Relaxed structures from a DFT study of the aqueous equilibrium [YCl(H2O)7]²⁺ ⇌ [YCl(OH)(H2O)6]⁺ + H⁺

They can include metastable forms and fragments. Learned potentials proposed many of the starting structures.

A dissolved species (1 Cl, 14 H, 7 O and 1 Y atoms, charge +2, singlet), relaxed in B3LYP-D4 in a continuum of water:
23
pbc="F F F"
Y -0.129 0.145 0.049
Cl -1.719 2.092 0.975
O 1.712 -0.313 -1.422
O 0.509 -2.191 0.208
O 0.597 -0.231 2.305
O -2.014 -1.005 1.087
O -0.293 1.728 -1.796
O -1.376 -0.877 -1.72
O 1.562 1.78 0.628
H 0.156 -2.794 -0.466
H -0.56 2.63 -1.555
H 2.319 -1.024 -1.16
H -1.85 -1.859 1.519
H 2.078 2.128 -0.117
H -2.159 -1.399 -1.482
H -0.024 -0.656 2.918
H 0.388 -2.645 1.057
H -2.524 -0.476 1.721
H -1.642 -0.311 -2.463
H 0.432 1.825 -2.434
H 1.254 2.563 1.115
H 2.268 0.402 -1.771
H 1.015 0.489 2.804

A dissolved species (1 Cl, 12 H, 6 O and 1 Y atoms, charge +2, singlet), relaxed in B3LYP-D4 in a continuum of water:
20
pbc="F F F"
Y -0.315 -0.193 -0.175
Cl -2.453 -1.346 -1.212
O 0.199 1.993 0.654
O 1.823 0.17 -1.145
O -0.963 1.361 -1.841
O 1.09 -0.574 1.722
O 0.488 -2.372 -0.637
O -1.805 -0.106 1.651
H -2.766 -0.203 1.552
H -0.12 -3.116 -0.778
H -0.353 2.032 -2.186
H 2.088 1.078 -1.367
H 2.031 -0.735 1.544
H 0.521 2.064 1.567
H -1.661 0.501 2.395
H -0.443 2.713 0.538
H 2.088 -0.379 -1.901
H 0.822 -1.248 2.368
H 1.259 -2.729 -0.166
H -1.529 1.092 -2.583

A dissolved species (1 Cl, 14 H, 7 O and 1 Y atoms, charge +2, singlet), relaxed in B3LYP-D4 in a continuum of water:
23
pbc="F F F"
Y -0.098 0.15 0.131
Cl -1.832 1.331 1.803
O 1.318 0.685 2.037
O 1.732 -1.381 0.033
O -1.429 -1.548 -0.896
O 0.715 -0.001 -2.161
O -1.613 1.419 -1.276
O 1.109 2.161 -0.306
O -0.677 -1.578 1.76
H 2.004 0.042 2.28
H 0.859 0.904 2.865
H 1.935 -2.033 0.722
H 1.959 -1.795 -0.815
H -2.062 -1.319 -1.595
H -1.897 -2.139 -0.284
H 0.883 0.829 -2.634
H 0.215 -0.558 -2.779
H -2.465 1.665 -0.881
H -1.81 1.094 -2.169
H 1.488 2.645 0.445
H 0.755 2.827 -0.916
H -1.112 -1.228 2.555
H 0.021 -2.171 2.082

A dissolved species (1 Cl, 14 H, 7 O and 1 Y atoms, charge +2, singlet), relaxed in B3LYP-D4 in a continuum of water:
23
pbc="F F F"
Y 0.036 -0.169 -0.139
Cl -0.028 -1.957 -2.137
O -2.29 0.372 -0.084
O -0.961 -2.181 0.785
O -0.505 0.288 2.194
O 0.729 2.045 0.432
O 1.8 -1.131 1.143
O 2.173 0.189 -1.257
O -0.574 1.169 -2.089
H -2.687 0.642 -0.928
H -2.921 -0.234 0.336
H -1.649 -2.09 1.463
H -1.305 -2.808 0.129
H -1.443 0.33 2.44
H -0.083 -0.269 2.867
H 0.903 2.753 -0.208
H 0.335 2.464 1.213
H 1.651 -1.915 1.695
H 2.647 -1.267 0.689
H 2.543 1.087 -1.262
H 2.254 -0.135 -2.169
H -0.22 2.07 -2.164
H -0.404 0.748 -2.947

A dissolved species with 12 outer waters (1 Cl, 38 H, 19 O and 1 Y atoms, charge +2, singlet), relaxed in B3LYP-D4 in a continuum of water:
59
pbc="F F F"
Y -0.368 -0.048 0.288
Cl -1.338 1.661 2.386
O 1.461 -0.063 1.895
O 0.904 -2.083 -0.047
O -1.904 -1.443 -0.954
O 0.449 0.036 -1.987
O -2.13 1.277 -0.614
O 0.909 2.031 -0.071
O -1.359 -1.526 1.888
H 1.412 -0.666 2.68
H 1.674 0.824 2.255
H 0.907 -2.66 0.756
H 0.55 -2.662 -0.765
H -2.253 -1.068 -1.795
H -1.541 -2.319 -1.206
H 1.395 0.305 -2.058
H 0.295 -0.68 -2.649
H -2.335 2.165 -0.23
H -1.992 1.453 -1.571
H 1.229 2.426 0.772
H 1.727 1.834 -0.591
H -1.437 -1.243 2.828
H -0.895 -2.39 1.937
O 1.217 -1.67 4.083
H 0.369 -1.319 4.444
H 1.867 -1.617 4.8
O -0.396 4.025 -1.513
H 0.191 4.77 -1.709
H 0.151 3.375 -1.011
O -2.66 -0.488 -3.478
H -3.532 -0.591 -3.887
H -2.44 0.464 -3.533
O 3.498 -0.964 0.167
H 2.81 -1.573 -0.168
H 3.01 -0.548 0.91
O -0.379 -3.557 -1.929
H -0.357 -4.513 -2.079
H -0.291 -3.116 -2.808
O -2.5 3.858 0.284
H -1.751 4.124 -0.298
H -2.089 3.653 1.143
O 0.541 -3.524 2.222
H 0.895 -3.05 3.01
H 0.647 -4.473 2.383
O 2.93 1.018 -1.581
H 3.645 1.37 -2.131
H 3.318 0.314 -0.995
O 1.644 2.642 2.497
H 0.757 2.754 2.886
H 2.223 3.296 2.92
O -0.285 -1.761 -3.929
H 0.09 -1.716 -4.821
H -1.188 -1.367 -3.98
O -1.268 -0.615 4.51
H -1.965 -0.71 5.177
H -1.341 0.299 4.16
O -1.227 1.921 -3.192
H -0.499 1.332 -2.892
H -0.995 2.795 -2.809

A dissolved species (1 Cl, 13 H, 7 O and 1 Y atoms, charge +1, singlet), relaxed in B3LYP-D4 in a continuum of water:
22
pbc="F F F"
Y -0.01 -0.023 0.058
Cl -2.608 0.983 0.087
O -1.391 -1.72 1.196
O -0.689 -1.718 -1.525
O 1.102 2.12 0.236
O 1.913 -0.208 -1.461
O -0.336 0.912 2.308
O -0.425 1.156 -2.114
O 1.53 -1.128 1.104
H -1.018 -2.071 2.02
H -2.271 -1.38 1.43
H -1.447 -2.27 -1.275
H -0.851 -1.438 -2.44
H 1.414 2.358 1.124
H 1.851 2.276 -0.36
H 2.514 -0.899 -1.14
H 1.745 -0.42 -2.393
H -0.055 0.332 3.034
H -1.262 1.137 2.495
H -1.283 1.604 -2.016
H 0.204 1.85 -2.366
H 1.372 -1.454 2

A dissolved species (1 Cl, 11 H, 6 O and 1 Y atoms, charge +1, singlet), relaxed in B3LYP-D4 in a continuum of water:
19
pbc="F F F"
Y -0.213 -0.282 -0.39
Cl -2.806 -0.982 -0.866
O 0.6 -1.155 -2.096
O -0.726 0.71 1.762
O 1.282 1.637 -0.409
O -1.267 1.59 -1.504
O -0.628 -2.276 0.897
O 1.815 -0.945 0.799
H 1.045 -1.584 -2.833
H -1.548 -2.515 1.091
H -0.814 1.674 1.833
H 2.211 1.466 -0.187
H 2.01 -0.47 1.623
H -2.23 1.475 -1.573
H -1.119 2.51 -1.232
H 1.303 2.209 -1.193
H 2.637 -0.916 0.285
H -0.11 -2.485 1.691
H -1.442 0.34 2.303

A dissolved species (1 Cl, 9 H, 5 O and 1 Y atoms, charge +1, singlet), relaxed in B3LYP-D4 in a continuum of water:
16
pbc="F F F"
Y -0.508 0.336 0.147
Cl -2.975 0.581 -0.714
O 0.4 1.796 -1.471
O -1.194 -1.528 1.456
O 1.671 -0.52 0.626
O -0.416 1.792 1.621
O -0.181 -1.196 -1.705
H -0.504 -1.997 1.955
H -0.844 -1.878 -1.901
H 2.188 -0.969 -0.063
H 0.771 1.495 -2.316
H -0.302 2.496 2.266
H 2.298 0.052 1.099
H 0.863 2.616 -1.24
H -1.949 -1.448 2.061
H 0.68 -1.628 -1.821

A dissolved species (1 Cl, 13 H, 7 O and 1 Y atoms, charge +1, singlet), relaxed in B3LYP-D4 in a continuum of water:
22
pbc="F F F"
Y -0.1 0.011 -0.171
Cl 2.758 -0.668 -0.491
O 0.977 1.662 -1.583
O 1.229 1.047 1.605
O 0.291 -1.116 -2.304
O -1.347 -0.222 1.941
O 0.3 -2.226 0.646
O -1.15 2.193 0.191
O -2.109 -0.39 -0.848
H -2.277 -0.447 1.777
H -0.388 -2.899 0.527
H -2.279 -0.725 -1.738
H 1.93 1.472 -1.647
H -0.775 2.737 0.902
H 0.938 0.98 2.528
H -0.252 -1.903 -2.468
H 1.124 -2.611 0.303
H -1.02 -0.916 2.536
H 2.133 0.689 1.577
H -2.103 2.158 0.367
H 0.905 2.592 -1.316
H 1.217 -1.417 -2.334

A dissolved species with 12 outer waters (1 Cl, 37 H, 19 O and 1 Y atoms, charge +1, singlet), relaxed in B3LYP-D4 in a continuum of water:
58
pbc="F F F"
Y -0.778 -0.4 -0.807
Cl -3.588 0.149 -0.722
O -1.929 -2.411 -0.009
O -1.419 -1.791 -2.665
O 0.479 1.528 -0.116
O 1.075 -0.197 -2.509
O -1.374 0.174 1.462
O -1.41 1.326 -2.467
O 0.856 -1.64 0.128
H -1.783 -2.721 0.926
H -2.878 -2.213 -0.078
H -0.902 -2.639 -2.691
H -1.252 -1.362 -3.53
H 0.969 1.554 0.748
H 1.11 1.888 -0.781
H 1.655 -0.993 -2.439
H 0.693 -0.216 -3.413
H -0.946 -0.294 2.229
H -2.332 0.096 1.588
H -2.359 1.45 -2.285
H -1.004 2.239 -2.498
H 0.492 -2.441 0.532
O -0.459 0.76 5.506
H -1.328 0.763 5.935
H -0.483 1.512 4.862
O 0.152 -4.005 -2.778
H 0.996 -3.611 -2.448
H -0.077 -4.69 -2.131
O -0.28 3.767 -2.529
H -0.524 4.007 -1.608
H 0.644 3.445 -2.465
O 1.846 1.693 2.206
H 2.131 0.745 2.298
H 2.656 2.219 2.125
O 2.088 2.304 -2.214
H 3.047 2.398 -2.117
H 1.918 1.364 -2.464
O -0.187 -1.099 3.517
H -0.276 -0.507 4.305
H 0.76 -1.081 3.245
O 2.227 -0.938 2.237
H 1.774 -1.213 1.371
H 3.044 -1.45 2.311
O -0.35 2.678 3.541
H 0.455 2.348 3.076
H -1.075 2.484 2.927
O 2.268 -2.538 -1.846
H 1.814 -2.24 -0.987
H 3.188 -2.749 -1.632
O -0.639 -0.057 -4.687
H -0.737 0.216 -5.61
H -1.057 0.637 -4.13
O -1.396 -3.299 2.476
H -1.009 -2.539 2.974
H -2.163 -3.585 2.993
O -1.095 3.82 0.152
H -0.661 4.381 0.812
H -0.591 2.975 0.17
